Relaxed structures from a DFT study of Al on Ga's site next to F on N's site in GaN (P63mc)

They can include metastable forms and reference structures, such as a clean host or a free molecule. Learned potentials proposed many of the starting structures, and made any amorphous part.

A periodic cell (AlFGa77N77), relaxed in r2SCAN:
156
Lattice="11.1433 -2.7573 5.1844 -1.5919 -8.2718 10.3687 6.3676 -5.5145 -10.3687" pbc="T T T"
N 7.955 -6.436 -8.412
Ga 6.359 -7.36 -7.782
N 4.75 -4.613 -5.866
N 6.361 -7.365 -5.828
N 9.551 -7.355 -5.829
N 12.734 -7.353 -5.823
Ga 6.355 -9.203 -5.177
Ga 9.547 -9.191 -5.178
Ga 7.953 -6.45 -5.214
Ga 4.773 -6.44 -5.193
Ga 11.141 -6.434 -5.186
N 6.311 -3.653 -3.378
N 6.374 -9.159 -3.221
N 9.547 -9.174 -3.229
N 12.732 -9.193 -3.226
N 15.913 -9.201 -3.239
N 4.783 -6.427 -3.236
N 7.96 -6.367 -3.241
N 11.139 -6.436 -3.238
N 3.172 -3.671 -3.241
Al 7.899 -4.531 -2.948
Ga 4.787 -10.097 -2.592
Ga 7.959 -10.097 -2.59
Ga 11.138 -10.105 -2.586
Ga 14.323 -10.12 -2.593
Ga 12.73 -7.355 -2.593
Ga 15.903 -7.36 -2.625
Ga 6.39 -7.313 -2.568
Ga 9.544 -7.332 -2.579
Ga 4.77 -4.582 -2.637
F 7.595 -4.017 -1.297
N 4.759 -4.582 -0.666
N 6.365 -12.861 -0.637
N 4.802 -10.076 -0.637
N 7.962 -10.096 -0.639
N 11.157 -10.129 -0.637
N 14.332 -10.129 -0.639
N 9.592 -7.39 -0.639
N 12.751 -7.372 -0.643
N 3.209 -7.336 -0.639
N 6.457 -7.259 -0.616
N 11.182 -4.623 -0.648
N 3.172 -1.832 -0.642
Ga 11.153 -11.962 -0.004
Ga 14.327 -11.967 0.001
Ga 4.782 -11.924 -0.003
Ga 7.948 -11.927 -0.002
Ga 3.193 -9.178 -0.01
Ga 9.566 -9.201 0.002
Ga 12.743 -9.206 -0.001
Ga 6.402 -9.124 -0.007
Ga 11.164 -6.458 -0.003
Ga 4.816 -6.423 0
Ga 14.324 -6.435 -0.014
Ga 3.152 -3.671 -0.006
Ga 1.583 -0.912 0.003
Ga 8.125 -6.271 0.085
Ga 9.511 -3.902 0.085
Ga 6.187 -3.557 0.051
N 9.548 -14.707 1.95
N 11.149 -11.955 1.949
N 3.174 -9.183 1.941
N 6.371 -9.182 1.943
N 3.183 -3.68 1.949
N 4.771 -11.943 1.951
N 7.958 -11.945 1.952
N 14.331 -11.946 1.955
N 9.563 -9.2 1.957
N 12.741 -9.197 1.954
N 7.969 -6.467 2.048
N 1.585 -6.435 1.954
N 4.78 -6.431 1.955
N 11.145 -6.44 1.959
N 6.373 -3.678 1.952
N 9.572 -3.673 2.036
Ga 6.365 -12.865 2.579
Ga 9.555 -12.865 2.582
Ga 12.742 -12.869 2.587
Ga 4.775 -10.091 2.561
Ga 7.961 -10.1 2.582
Ga 11.15 -10.118 2.594
Ga 14.338 -10.107 2.591
Ga 6.369 -7.358 2.612
Ga 9.566 -7.372 2.623
Ga 12.734 -7.358 2.588
Ga 3.182 -7.348 2.588
Ga 1.587 -4.6 2.599
Ga 4.767 -4.605 2.606
Ga 7.976 -4.615 2.61
Ga 11.159 -4.607 2.617
Ga 3.181 -1.84 2.588
Ga 6.371 -1.824 2.602
N 6.361 -12.864 4.54
N 9.562 -12.871 4.531
N 12.744 -12.861 4.54
N 1.6 -10.111 4.538
N 4.772 -10.08 4.507
N 7.961 -10.102 4.535
N 11.149 -10.112 4.55
N 12.727 -7.357 4.544
N 3.177 -7.341 4.542
N 14.332 -15.61 4.561
N 6.358 -7.357 4.568
N 9.557 -7.364 4.575
N 1.588 -4.593 4.55
N 4.773 -4.593 4.55
N 7.951 -4.594 4.563
N 11.146 -4.604 4.567
Ga 4.725 -11.922 5.073
Ga 7.981 -11.938 5.138
Ga 12.735 -14.697 5.181
Ga 11.15 -11.949 5.183
Ga 3.18 -9.18 5.172
Ga 6.367 -9.197 5.189
Ga 9.553 -9.201 5.202
Ga 12.745 -9.195 5.185
Ga 1.581 -6.432 5.186
Ga 4.771 -6.434 5.193
Ga 7.957 -6.44 5.189
Ga 11.14 -6.441 5.202
Ga 6.366 -3.676 5.194
Ga 9.549 -3.674 5.178
N 12.723 -14.701 7.128
N 7.933 -11.972 7.092
N 11.13 -11.953 7.134
N 3.172 -9.177 7.127
N 6.364 -9.213 7.147
N 1.584 -6.422 7.139
N 4.773 -6.433 7.145
N 7.955 -6.446 7.145
N 9.532 -9.216 7.158
N 11.136 -6.446 7.152
Ga 4.752 -10.116 7.747
Ga 9.535 -12.874 7.773
Ga 12.729 -12.865 7.77
Ga 7.945 -10.155 7.808
Ga 1.587 -10.105 7.769
Ga 11.138 -10.118 7.782
Ga 6.364 -7.367 7.779
Ga 9.542 -7.373 7.788
Ga -0.004 -7.349 7.777
Ga 3.175 -7.342 7.774
N 4.726 -10.062 9.719
N 11.14 -10.117 9.734
N 6.374 -7.386 9.733
N 9.543 -7.39 9.742
N 3.17 -7.327 9.727
N 7.936 -10.241 9.766
Ga 11.147 -11.954 10.368
Ga 6.376 -9.232 10.367
Ga 9.519 -9.248 10.375
Ga 3.149 -9.147 10.366
N 11.141 -11.946 12.324
N 6.37 -9.197 12.323
N 9.551 -9.182 12.329
Ga 7.967 -10.105 12.975
